Relaxed structures from a DFT study of a Ge dangling bond (backed by two Si and one Ge) near the interface of SiO2 on relaxed Si0.5Ge0.5(001)

They can include metastable forms and reference structures, such as a clean host or a free molecule. Learned potentials proposed many of the starting structures, and made any amorphous part.

A reaction's end (Ge47H5O73Si89, net moment 1 μB), relaxed in r2SCAN:
214
Lattice="11.1006 0 0 0 11.1006 0 0.0499 0.6202 30.3851" pbc="T T T"
O 10.44 5.542 0.125
O 10.951 0.368 0.322
O 5.369 9.188 0.41
O 3.529 10.963 0.448
Ge 6.638 1.165 0.528
Ge 1.683 7.328 0.483
Si 4.696 4.786 0.703
Si 6.618 6.303 0.735
Si 0.96 1.476 0.799
Si 9.926 10.28 0.806
Si 9.524 4.45 0.906
Si 5.851 8.304 1.71
Si 2.706 0.327 1.824
Ge 5.623 2.936 1.92
Si 2.85 5.744 1.876
Ge 0.103 8.572 1.926
Si 8.231 0.166 2.047
Ge 10.975 3.04 2.107
Si 8.194 5.651 2.321
Ge 4.231 7.187 3.228
Ge 4.121 1.594 3.292
Si 1.454 4.387 3.305
Ge 9.728 7.181 3.348
Si 6.976 9.745 3.299
Si 1.529 9.901 3.3
Ge 9.595 1.576 3.457
Si 6.932 4.172 3.549
Ge 5.528 11.183 4.641
Ge 0.033 0.129 4.695
Si 2.782 2.998 4.707
Ge 0.031 5.721 4.715
Ge 5.506 5.683 4.736
Si 2.855 8.536 4.696
Si 8.367 8.529 4.764
Si 8.322 2.923 4.923
Ge 1.426 1.57 6.093
Si 4.109 4.339 6.139
Ge 1.458 7.13 6.09
Ge 6.988 7.084 6.104
Si 4.157 9.884 6.114
Si 9.723 9.89 6.13
Ge 6.926 1.461 6.151
Si 9.731 4.353 6.152
Ge 0.031 2.974 7.516
Ge 5.541 2.954 7.501
Si 2.759 5.698 7.511
Si 8.343 5.693 7.514
Ge 0.035 8.527 7.508
Ge 5.578 8.527 7.49
Si 2.787 11.247 7.486
Si 8.341 11.212 7.525
Ge 9.698 1.548 8.892
Ge 4.131 1.551 8.903
Si 1.421 4.336 8.907
Si 6.982 4.315 8.883
Ge 4.147 7.109 8.872
Ge 9.696 7.11 8.897
Si 1.44 9.894 8.897
Si 6.979 9.872 8.905
Si 2.786 2.979 10.279
Si 8.345 2.963 10.275
Ge 5.559 5.686 10.256
Ge 11.092 5.673 10.286
Si 2.799 8.52 10.271
Si 8.32 8.517 10.279
Ge 0.024 11.246 10.294
Ge 5.577 11.252 10.292
Si 4.146 4.339 11.65
Ge 1.428 7.087 11.647
Si 9.68 9.875 11.643
Ge 1.44 1.589 11.69
Ge 6.994 1.581 11.704
Si 9.685 4.307 11.681
Ge 6.958 7.102 11.667
Si 4.169 9.876 11.657
Si 2.776 5.661 13.044
Si 8.305 5.668 13.033
Ge 11.061 8.474 12.992
Si 2.826 11.253 13.025
Ge 0.028 3.006 13.102
Ge 5.567 3.051 13.076
Ge 5.538 8.507 13.079
Si 8.374 11.25 13.064
Si 1.382 9.872 14.27
Ge 4.228 1.556 14.431
Ge 9.699 6.996 14.42
Si 7.026 9.848 14.406
Ge 9.724 1.577 14.485
Si 1.454 4.35 14.514
Si 6.926 4.449 14.514
Ge 4.076 7.081 14.457
Si 2.622 8.504 15.714
Si 8.292 3.011 15.793
Si 8.393 8.479 15.768
Ge 0.098 11.213 15.784
Ge 5.694 11.227 15.811
Ge 0.052 5.723 15.963
Ge 5.527 5.862 15.97
Si 2.673 2.985 16.085
Ge 3.762 10.204 16.876
Si 2.039 0.789 16.997
Si 10.202 9.407 16.961
Si 7.119 1.533 17.149
H 1.651 3.497 17.107
Si 0.837 7.743 17.082
Ge 9.752 4.148 17.345
Si 4.268 4.298 17.29
Si 6.963 7.346 17.268
O 10.682 2.722 17.93
O 8.321 0.853 18.054
O 7.646 6.23 18.232
O 6.388 8.485 18.317
H 3.965 9.813 18.331
Si 5.53 2.646 18.417
O 3.381 5.078 18.487
O 9.807 9.825 18.512
O 1.863 0.729 18.663
H 0.101 2.917 18.719
O 1.079 7.643 18.732
O 4.345 1.594 18.856
Si 8.789 5.492 19.098
Si 8.913 10.987 19.201
O 0.891 5.176 19.516
Si 2.91 1.549 19.59
O 9.852 6.618 19.603
O 2.21 2.994 19.688
Si 2.382 4.578 19.66
O 6.252 3.11 19.796
Si 0.353 6.682 19.813
Si 6.556 9.091 19.811
O 7.61 10.307 19.895
O 9.847 0.67 20.291
O 8.102 4.839 20.42
O 5.108 9.612 20.354
Si 6.678 4.212 20.882
O 5.516 5.333 20.929
O 7.052 7.941 20.862
O 3.186 1.011 21.073
O 2.924 5.002 21.115
O 3.887 7.405 21.11
O 0.693 7.125 21.323
Si 4.167 5.891 21.603
Si 4.314 8.892 21.58
Si 10.409 11.393 21.77
O 3.015 9.714 22.048
O 9.921 9.872 21.988
O 0.912 11.409 22.03
Si 2.508 11.246 22.245
O 6.832 3.458 22.289
Si 6.833 7.934 22.471
O 5.418 8.692 22.776
O 9.737 1.263 22.863
Si 0.538 6.885 22.911
O 6.839 6.424 23.028
O 4.199 5.797 23.217
O 11.006 5.443 23.269
O 8.006 8.671 23.255
Si 9.539 9.095 23.34
O 10.608 7.932 23.552
O 3.038 0.635 23.692
O 1.956 7.059 23.65
Si 6.506 3.039 23.811
O 5.099 2.267 23.927
Si 9.222 1.96 24.221
O 9.711 3.473 24.178
O 7.611 1.966 24.293
Si 3.194 6.33 24.374
Si 10.077 4.983 24.512
Si 7.14 5.908 24.54
O 9.593 10.024 24.624
Si 3.995 1.416 24.743
O 6.542 4.406 24.698
O 8.743 5.874 24.697
O 2.725 5.067 25.247
O 3.927 7.407 25.321
O 3.073 2.48 25.524
O 9.786 1.269 25.573
O 6.507 6.97 25.596
O 4.678 11.532 25.848
O 10.884 5.071 25.901
Si 10.145 10.825 25.871
O 0.649 10.646 26.016
Si 3.142 3.9 26.27
Si 5.18 7.576 26.331
O 5.257 9.135 26.771
O 4.59 4.177 26.928
Si 4.492 10.528 27.12
O 9.459 10.233 27.215
O 2.901 10.282 27.312
Si 1.43 10.905 27.416
O 2.138 3.868 27.509
Si 10.608 5.028 27.485
O 1.367 1.383 27.702
O 4.962 6.688 27.668
O 9.103 5.541 27.814
O 10.797 3.512 28.067
Si 5.149 5.134 28.101
O 0.567 6.045 28.182
Si 1.172 2.86 28.292
O 6.697 4.696 28.255
O 5.008 11.147 28.543
Si 10.142 9.691 28.578
O 0.606 10.156 28.592
O 10.19 8.094 28.745
Si 7.97 5.386 28.956
Si 0.159 7.043 29.395
O 4.4 4.96 29.526
O 7.442 6.786 29.63
H 7.406 2.299 29.674
O 1.58 2.843 29.848
O 9.315 10.322 29.809
O 8.579 4.433 30.137
Si 5.046 11.265 30.183
H 2.763 8.949 30.351

A reaction's end (Ge47H5O73Si89, net moment 1 μB), relaxed in r2SCAN:
214
Lattice="11.1006 0 0 0 11.1006 0 0.0499 0.6202 30.3851" pbc="T T T"
O 10.483 5.502 0.13
O 10.967 0.377 0.325
O 5.376 9.194 0.411
O 3.539 10.971 0.447
Ge 6.65 1.167 0.528
Ge 1.698 7.326 0.486
Si 4.704 4.79 0.709
Si 6.624 6.308 0.741
Si 0.971 1.486 0.817
Si 9.938 10.29 0.804
Si 9.532 4.442 0.912
Si 5.859 8.311 1.711
Si 2.721 0.332 1.828
Ge 5.639 2.939 1.92
Si 2.862 5.746 1.886
Ge 0.116 8.577 1.921
Si 8.242 0.17 2.05
Ge 10.977 3.037 2.128
Si 8.209 5.659 2.32
Ge 4.244 7.191 3.233
Ge 4.138 1.598 3.293
Si 1.465 4.389 3.313
Ge 9.744 7.186 3.348
Si 6.989 9.748 3.301
Si 1.542 9.903 3.3
Ge 9.602 1.572 3.472
Si 6.949 4.176 3.548
Ge 5.544 11.188 4.645
Ge 0.049 0.128 4.7
Si 2.798 3 4.71
Ge 0.045 5.728 4.72
Ge 5.524 5.686 4.737
Si 2.868 8.54 4.699
Si 8.382 8.532 4.765
Si 8.333 2.928 4.93
Ge 1.444 1.571 6.095
Si 4.127 4.343 6.142
Ge 1.473 7.136 6.096
Ge 7.005 7.085 6.106
Si 4.172 9.889 6.117
Si 9.739 9.89 6.134
Ge 6.94 1.466 6.159
Si 9.746 4.357 6.155
Ge 0.052 2.979 7.514
Ge 5.557 2.959 7.509
Si 2.78 5.704 7.513
Si 8.358 5.695 7.519
Ge 0.051 8.531 7.515
Ge 5.596 8.53 7.489
Si 2.802 11.249 7.492
Si 8.36 11.216 7.527
Ge 4.145 1.555 8.907
Ge 9.723 1.554 8.888
Si 1.442 4.34 8.908
Si 6.998 4.319 8.892
Ge 4.166 7.115 8.875
Ge 9.714 7.111 8.901
Si 1.457 9.896 8.907
Si 6.996 9.874 8.903
Si 2.803 2.986 10.285
Si 8.373 2.964 10.272
Ge 5.572 5.692 10.264
Ge 11.116 5.676 10.288
Si 2.818 8.518 10.281
Si 8.337 8.519 10.278
Ge 0.044 11.256 10.3
Ge 5.593 11.251 10.287
Si 9.696 9.88 11.637
Ge 1.461 1.598 11.701
Ge 7.018 1.581 11.685
Si 4.16 4.345 11.663
Si 9.715 4.308 11.68
Ge 1.451 7.08 11.663
Ge 6.976 7.108 11.672
Si 4.184 9.881 11.66
Ge 5.612 3.049 13.049
Si 8.337 5.671 13.025
Ge 11.085 8.489 12.985
Si 2.858 11.266 13.032
Ge 0.044 3.01 13.119
Si 2.787 5.652 13.081
Ge 5.55 8.51 13.082
Si 8.379 11.243 13.053
Si 1.403 9.886 14.271
Ge 4.268 1.589 14.423
Ge 9.722 7.011 14.408
Si 7.033 9.851 14.414
Ge 9.715 1.575 14.467
Si 6.964 4.441 14.493
Ge 4.093 7.09 14.472
Si 1.464 4.332 14.571
Si 2.638 8.524 15.73
Si 8.337 3.027 15.803
Si 8.389 8.465 15.764
Ge 0.087 11.221 15.771
Ge 5.721 11.249 15.815
Si 2.835 2.877 15.895
Ge 5.56 5.835 15.942
Ge 0.068 5.755 15.981
Si 10.19 9.41 16.944
Ge 3.752 10.265 16.865
Si 2.011 0.857 16.97
Si 0.841 7.784 17.1
Si 7.152 1.557 17.163
Si 4.287 4.247 17.213
Ge 9.811 4.182 17.311
Si 6.973 7.314 17.275
O 8.387 0.913 18.072
O 7.667 6.241 18.265
O 6.348 8.453 18.3
H 3.933 9.887 18.328
Si 5.513 2.622 18.413
O 3.422 5.081 18.38
O 9.785 9.813 18.5
O 1.817 0.758 18.636
O 4.325 1.56 18.829
O 1.033 7.746 18.757
Si 8.815 5.45 19.097
Si 8.889 10.963 19.191
O 0.984 5.267 19.377
Si 2.881 1.572 19.551
O 2.209 3.035 19.561
Si 2.429 4.616 19.568
O 9.869 6.574 19.628
O 6.128 3.138 19.822
Si 0.367 6.698 19.803
Si 6.513 9.081 19.786
O 7.552 10.315 19.832
H 0.132 3.12 20.058
O 9.806 0.633 20.309
O 5.069 9.612 20.325
H 9.839 2.645 20.417
O 8.051 4.814 20.381
O 10.432 3.397 20.518
Si 6.629 4.244 20.874
O 5.521 5.416 20.936
O 7.031 7.972 20.866
O 2.96 4.983 21.039
O 3.111 1.08 21.058
O 3.82 7.429 21.103
O 0.727 7.064 21.329
Si 4.141 5.919 21.585
Si 4.269 8.913 21.56
Si 10.375 11.36 21.797
O 2.982 9.761 22.012
O 9.941 9.82 21.975
O 0.87 11.438 22.056
Si 2.472 11.288 22.236
O 6.784 3.49 22.285
Si 6.799 7.975 22.474
O 5.368 8.713 22.758
O 9.633 1.187 22.878
Si 0.515 6.821 22.908
O 6.831 6.471 23.044
O 4.144 5.81 23.195
O 11.038 5.365 23.287
O 7.95 8.757 23.254
Si 9.518 9.052 23.323
O 10.495 7.809 23.484
O 3.014 0.657 23.683
O 1.904 7.071 23.692
Si 6.457 3.071 23.806
O 5.051 2.299 23.925
Si 9.161 1.925 24.232
O 9.722 3.41 24.201
O 7.554 1.995 24.296
Si 3.168 6.342 24.378
Si 10.078 4.927 24.511
Si 7.135 5.92 24.541
O 9.684 9.941 24.622
Si 3.966 1.43 24.746
O 6.489 4.438 24.692
O 8.736 5.817 24.678
O 2.727 5.075 25.261
O 3.936 7.412 25.306
O 3.044 2.481 25.545
O 9.689 1.202 25.579
O 6.524 6.987 25.608
O 4.658 11.537 25.839
O 10.87 5.041 25.909
Si 10.14 10.785 25.876
O 0.649 10.695 26.037
Si 3.132 3.905 26.285
Si 5.181 7.581 26.327
O 5.247 9.141 26.768
O 4.585 4.167 26.941
Si 4.485 10.537 27.118
O 9.46 10.169 27.211
O 2.896 10.295 27.326
Si 1.428 10.923 27.442
O 2.132 3.883 27.527
Si 10.604 5.029 27.492
O 4.954 6.687 27.658
O 1.374 1.393 27.759
O 9.101 5.547 27.822
O 10.797 3.523 28.1
Si 5.147 5.136 28.103
O 0.565 6.062 28.166
Si 1.175 2.879 28.325
O 6.696 4.702 28.258
O 5.014 11.154 28.539
Si 10.141 9.675 28.592
O 0.603 10.145 28.597
O 10.182 8.085 28.802
Si 7.969 5.39 28.962
Si 0.174 7.033 29.406
O 4.402 4.972 29.532
O 7.443 6.791 29.634
H 7.422 2.299 29.675
O 9.317 10.343 29.806
O 1.59 2.878 29.879
O 8.577 4.438 30.144
Si 5.055 11.27 30.18
H 2.778 8.945 30.349

A reaction's end (Ge47H5O73Si89, net moment 1 μB), relaxed in r2SCAN:
214
Lattice="11.1006 0 0 0 11.1006 0 0.0499 0.6202 30.3851" pbc="T T T"
O 10.452 5.531 0.123
O 10.958 0.376 0.322
O 5.368 9.189 0.424
Ge 6.641 1.167 0.529
Ge 1.687 7.334 0.482
O 3.53 10.966 0.453
Si 4.698 4.788 0.708
Si 6.619 6.306 0.739
Si 0.966 1.483 0.808
Si 9.931 10.29 0.807
Si 9.525 4.451 0.907
Si 5.856 8.305 1.72
Si 2.71 0.332 1.831
Ge 5.63 2.94 1.922
Si 2.854 5.752 1.877
Ge 0.108 8.579 1.924
Si 8.236 0.173 2.049
Ge 10.976 3.044 2.113
Si 8.2 5.657 2.321
Ge 4.234 7.191 3.233
Ge 4.128 1.6 3.293
Si 1.457 4.397 3.303
Ge 9.733 7.189 3.346
Si 6.982 9.751 3.302
Si 1.532 9.906 3.303
Ge 9.598 1.581 3.463
Si 6.939 4.178 3.55
Ge 5.534 11.19 4.643
Ge 0.04 0.136 4.7
Si 2.789 3.01 4.7
Ge 0.035 5.731 4.715
Ge 5.513 5.688 4.738
Si 2.859 8.542 4.699
Si 8.374 8.536 4.764
Si 8.326 2.93 4.928
Ge 1.437 1.587 6.085
Si 4.114 4.346 6.14
Ge 1.46 7.138 6.092
Ge 6.995 7.091 6.102
Si 4.162 9.892 6.115
Si 9.727 9.896 6.132
Ge 6.93 1.469 6.155
Si 9.736 4.363 6.153
Si 2.793 0.164 7.478
Ge 0.043 2.986 7.51
Ge 5.545 2.962 7.505
Si 2.764 5.706 7.51
Si 8.347 5.702 7.516
Ge 0.039 8.535 7.51
Ge 5.587 8.534 7.488
Si 8.345 11.218 7.525
Ge 4.138 1.556 8.907
Ge 9.711 1.56 8.877
Si 1.427 4.346 8.91
Si 6.985 4.325 8.886
Ge 4.152 7.117 8.866
Ge 9.7 7.117 8.901
Si 1.443 9.919 8.884
Si 6.983 9.878 8.907
Si 2.808 8.551 10.242
Si 2.789 2.984 10.279
Si 8.365 2.971 10.258
Ge 5.553 5.69 10.261
Ge 11.103 5.688 10.291
Si 8.322 8.522 10.283
Ge 0.022 11.258 10.291
Ge 5.59 11.261 10.296
Ge 1.443 7.136 11.617
Si 9.679 9.887 11.644
Ge 1.439 1.596 11.69
Ge 7.029 1.593 11.688
Si 4.143 4.336 11.66
Si 9.693 4.311 11.68
Ge 6.953 7.108 11.67
Si 4.166 9.886 11.651
Si 2.768 5.698 13.009
Si 8.299 5.663 13.027
Ge 11.071 8.496 12.98
Si 2.819 11.251 13.019
Ge 0.025 3.004 13.111
Ge 5.597 3.04 13.054
Ge 5.532 8.517 13.08
Si 8.377 11.253 13.072
Si 1.387 9.876 14.288
Ge 4.244 1.555 14.399
Ge 9.696 7.011 14.389
Si 7.006 9.863 14.421
Ge 9.727 1.572 14.509
Si 1.436 4.42 14.465
Si 6.921 4.445 14.516
Ge 4.072 7.077 14.45
Si 3.019 3.183 15.615
Si 2.611 8.479 15.715
Si 8.375 8.463 15.749
Si 8.282 3.003 15.802
Ge 0.067 11.165 15.815
Ge 5.664 11.233 15.837
Ge 0.028 5.742 15.943
Ge 5.532 5.878 15.972
H 2.29 1.978 16.849
Ge 3.753 10.139 16.92
Si 10.161 9.366 16.96
Si 0.816 7.727 17.087
Si 7.1 1.54 17.174
Si 4.255 4.303 17.238
Si 1.903 0.525 17.262
Ge 9.783 4.141 17.31
Si 6.978 7.331 17.257
O 10.88 2.792 17.788
O 8.315 0.885 18.09
O 7.665 6.189 18.192
O 6.435 8.47 18.323
H 4.028 9.66 18.335
Si 5.451 2.614 18.408
O 3.256 5.028 18.373
O 9.771 9.813 18.507
H 0.156 2.926 18.664
O 1.053 7.602 18.736
O 4.273 1.544 18.838
O 1.83 0.501 18.932
Si 8.79 5.447 19.079
Si 8.904 10.984 19.212
O 0.851 5.134 19.534
O 2.145 2.934 19.606
Si 2.34 4.522 19.608
O 9.827 6.579 19.628
Si 2.884 1.502 19.662
O 6.102 3.118 19.808
Si 0.33 6.646 19.824
Si 6.571 9.078 19.817
O 7.602 10.313 19.915
O 9.861 0.658 20.291
O 5.111 9.586 20.341
O 8.071 4.758 20.364
Si 6.628 4.209 20.86
O 5.532 5.397 20.909
O 7.065 7.931 20.869
O 2.964 4.937 21.031
O 3.826 7.402 21.092
O 3.222 1.115 21.182
O 0.688 7.091 21.329
Si 4.145 5.886 21.562
Si 4.297 8.879 21.561
Si 10.423 11.385 21.774
O 3.021 9.742 22.018
O 9.943 9.862 21.992
O 0.926 11.423 22.04
O 6.777 3.468 22.274
Si 2.52 11.265 22.281
Si 6.825 7.927 22.475
O 5.393 8.661 22.759
O 9.736 1.249 22.862
Si 0.52 6.862 22.917
O 6.843 6.422 23.043
O 4.159 5.776 23.175
O 7.985 8.697 23.25
O 11.002 5.416 23.279
Si 9.53 9.087 23.337
O 10.57 7.897 23.541
O 1.934 7.051 23.662
O 3.03 0.591 23.753
Si 6.479 3.037 23.798
O 5.073 2.266 23.933
Si 9.199 1.946 24.212
O 9.69 3.458 24.181
O 7.588 1.955 24.253
Si 3.186 6.314 24.358
Si 10.07 4.962 24.522
Si 7.139 5.898 24.552
O 9.606 10.005 24.626
O 6.534 4.397 24.696
O 8.741 5.859 24.713
Si 3.993 1.405 24.772
O 2.732 5.049 25.238
O 3.938 7.386 25.294
O 9.742 1.256 25.572
O 3.064 2.464 25.552
O 6.509 6.959 25.61
O 10.881 5.045 25.909
Si 10.134 10.82 25.874
O 4.703 11.537 25.871
O 0.64 10.67 26.02
Si 3.138 3.894 26.279
Si 5.171 7.564 26.328
O 5.239 9.123 26.768
O 4.587 4.166 26.937
Si 4.492 10.523 27.13
O 9.453 10.221 27.217
O 2.896 10.298 27.306
Si 1.425 10.918 27.421
O 2.129 3.879 27.514
Si 10.606 5.03 27.494
O 1.361 1.391 27.721
O 4.939 6.679 27.664
O 9.101 5.546 27.817
O 10.795 3.521 28.095
Si 5.143 5.13 28.105
O 0.564 6.059 28.173
Si 1.172 2.871 28.31
O 6.695 4.703 28.253
Si 10.139 9.692 28.583
O 0.604 10.155 28.589
O 5.009 11.131 28.555
O 10.183 8.097 28.763
Si 7.967 5.392 28.958
Si 0.162 7.046 29.398
O 4.4 4.957 29.533
O 7.439 6.792 29.631
H 7.405 2.298 29.672
O 9.316 10.335 29.81
O 1.592 2.855 29.861
O 8.574 4.438 30.139
Si 5.048 11.264 30.193
H 2.765 8.954 30.343

A reaction's end (Ge47H5O73Si89, net moment 1 μB), relaxed in r2SCAN:
214
Lattice="11.1006 0 0 0 11.1006 0 0.0499 0.6202 30.3851" pbc="T T T"
O 10.466 5.523 0.127
O 10.959 0.373 0.321
O 5.376 9.192 0.409
O 3.537 10.969 0.445
Ge 6.648 1.167 0.527
Ge 1.696 7.33 0.488
Si 4.704 4.789 0.706
Si 6.624 6.308 0.739
Si 0.968 1.48 0.803
Si 9.934 10.285 0.809
Si 9.531 4.448 0.909
Si 5.859 8.31 1.711
Si 2.716 0.332 1.824
Ge 5.635 2.939 1.919
Si 2.861 5.747 1.883
Ge 0.113 8.577 1.925
Si 8.24 0.17 2.05
Ge 10.981 3.039 2.115
Si 8.205 5.657 2.32
Ge 4.242 7.191 3.232
Ge 4.132 1.599 3.291
Si 1.464 4.39 3.309
Ge 9.74 7.186 3.348
Si 6.986 9.749 3.301
Si 1.54 9.906 3.3
Ge 9.604 1.576 3.464
Si 6.944 4.176 3.548
Ge 5.539 11.19 4.643
Ge 0.046 0.131 4.7
Si 2.795 3.001 4.71
Ge 0.042 5.729 4.717
Ge 5.521 5.686 4.738
Si 2.866 8.541 4.697
Si 8.379 8.533 4.766
Si 8.332 2.928 4.925
Ge 1.44 1.573 6.095
Si 4.123 4.343 6.143
Ge 1.471 7.136 6.094
Ge 7.002 7.087 6.106
Si 4.169 9.89 6.115
Si 9.736 9.892 6.135
Ge 6.938 1.466 6.155
Si 9.741 4.361 6.151
Ge 0.046 2.985 7.507
Ge 5.555 2.959 7.508
Si 2.775 5.705 7.514
Si 8.354 5.696 7.52
Ge 0.049 8.531 7.515
Ge 5.592 8.533 7.487
Si 8.355 11.217 7.527
Si 2.8 11.25 7.491
Ge 4.143 1.554 8.908
Ge 9.717 1.562 8.881
Si 1.433 4.341 8.905
Si 6.995 4.319 8.894
Ge 4.164 7.117 8.874
Ge 9.71 7.111 8.902
Si 1.456 9.897 8.906
Si 6.991 9.874 8.904
Si 2.795 2.986 10.278
Si 8.368 2.964 10.276
Ge 5.567 5.693 10.264
Ge 11.109 5.675 10.292
Si 2.816 8.519 10.283
Si 8.333 8.521 10.279
Ge 0.04 11.266 10.288
Ge 5.59 11.252 10.293
Si 9.692 9.897 11.623
Ge 1.458 1.596 11.699
Ge 7.013 1.582 11.692
Si 4.146 4.345 11.654
Si 9.707 4.307 11.689
Ge 1.447 7.082 11.66
Ge 6.974 7.104 11.674
Si 4.181 9.88 11.667
Ge 5.599 3.059 13.041
Si 8.328 5.672 13.038
Ge 11.079 8.507 12.961
Si 2.85 11.265 13.036
Ge 0.042 3.002 13.122
Si 2.778 5.647 13.079
Ge 5.553 8.508 13.086
Si 8.382 11.246 13.059
Si 1.393 9.884 14.272
Ge 4.263 1.593 14.42
Ge 9.726 7.036 14.388
Si 7.044 9.844 14.419
Ge 9.723 1.572 14.487
Si 6.946 4.436 14.504
Ge 4.089 7.083 14.466
Si 1.46 4.323 14.574
Si 2.636 8.518 15.72
Si 8.328 3.034 15.799
Si 8.394 8.453 15.782
Ge 0.091 11.209 15.796
Ge 5.724 11.25 15.8
Si 2.829 2.865 15.91
Ge 0.06 5.776 15.943
Ge 5.539 5.834 15.959
Ge 3.768 10.25 16.851
Si 2.027 0.83 16.988
Si 10.195 9.394 16.97
Si 7.147 1.557 17.148
Si 0.851 7.76 17.094
Si 4.249 4.258 17.239
Ge 9.743 4.278 17.253
Si 6.938 7.337 17.286
O 8.344 0.884 18.09
O 6.33 8.515 18.284
H 3.957 9.863 18.309
Si 5.533 2.646 18.406
O 3.33 5.074 18.387
O 7.548 6.295 18.373
O 10.777 2.492 18.519
O 9.774 9.8 18.527
O 1.899 0.697 18.664
O 1.086 7.639 18.745
O 4.384 1.557 18.857
H 0.521 2.773 18.9
Si 8.774 5.507 19.065
H 10.329 2.024 19.242
Si 8.865 10.945 19.207
O 0.913 5.17 19.531
Si 2.945 1.53 19.573
O 2.236 2.987 19.592
Si 2.406 4.581 19.618
O 9.857 6.604 19.601
O 6.206 3.137 19.799
Si 0.355 6.67 19.815
Si 6.494 9.084 19.791
O 7.549 10.304 19.888
O 9.796 0.644 20.312
O 5.053 9.61 20.342
O 8.143 4.777 20.386
Si 6.696 4.225 20.868
O 5.568 5.384 20.934
O 7.006 7.952 20.853
O 3.176 1.045 21.081
O 3.001 4.949 21.062
O 3.852 7.398 21.111
O 0.695 7.105 21.33
Si 4.189 5.889 21.59
Si 4.272 8.89 21.575
Si 10.394 11.376 21.794
O 2.976 9.725 22.034
O 9.947 9.845 21.992
O 0.897 11.445 22.02
Si 2.494 11.264 22.242
O 6.834 3.47 22.281
Si 6.804 7.956 22.464
O 5.38 8.699 22.769
O 9.7 1.235 22.877
Si 0.524 6.857 22.913
O 6.836 6.452 23.036
O 4.183 5.789 23.203
O 7.974 8.719 23.229
O 11.012 5.406 23.269
Si 9.525 9.072 23.338
O 10.556 7.876 23.539
O 3.026 0.638 23.692
O 1.936 7.053 23.663
Si 6.488 3.052 23.799
O 5.082 2.274 23.909
Si 9.197 1.946 24.237
O 9.724 3.444 24.198
O 7.588 1.98 24.296
Si 3.188 6.326 24.368
Si 10.077 4.962 24.515
Si 7.134 5.914 24.539
O 9.609 9.988 24.627
Si 3.991 1.419 24.739
O 6.515 4.419 24.686
O 8.736 5.846 24.686
O 2.73 5.063 25.246
O 3.934 7.403 25.305
O 3.072 2.479 25.528
O 9.742 1.236 25.584
O 6.515 6.976 25.602
O 4.681 11.534 25.838
O 10.882 5.074 25.902
Si 10.135 10.8 25.878
O 0.642 10.654 26.018
Si 3.144 3.899 26.275
Si 5.178 7.576 26.328
O 5.248 9.136 26.764
O 4.592 4.173 26.933
Si 4.491 10.534 27.116
O 9.455 10.199 27.218
O 2.899 10.296 27.305
Si 1.426 10.912 27.418
O 2.136 3.871 27.509
Si 10.61 5.037 27.488
O 1.357 1.388 27.707
O 4.954 6.687 27.661
O 9.105 5.552 27.815
O 10.796 3.521 28.071
Si 5.151 5.136 28.103
O 0.574 6.054 28.176
Si 1.17 2.867 28.298
O 6.701 4.705 28.251
O 5.011 11.149 28.539
Si 10.144 9.682 28.589
O 0.607 10.152 28.589
O 10.193 8.089 28.772
Si 7.973 5.393 28.958
Si 0.174 7.04 29.404
O 4.405 4.965 29.529
O 7.444 6.793 29.631
H 7.419 2.298 29.672
O 9.319 10.33 29.811
O 1.583 2.851 29.851
O 8.583 4.439 30.136
Si 5.054 11.269 30.181
H 2.775 8.949 30.349
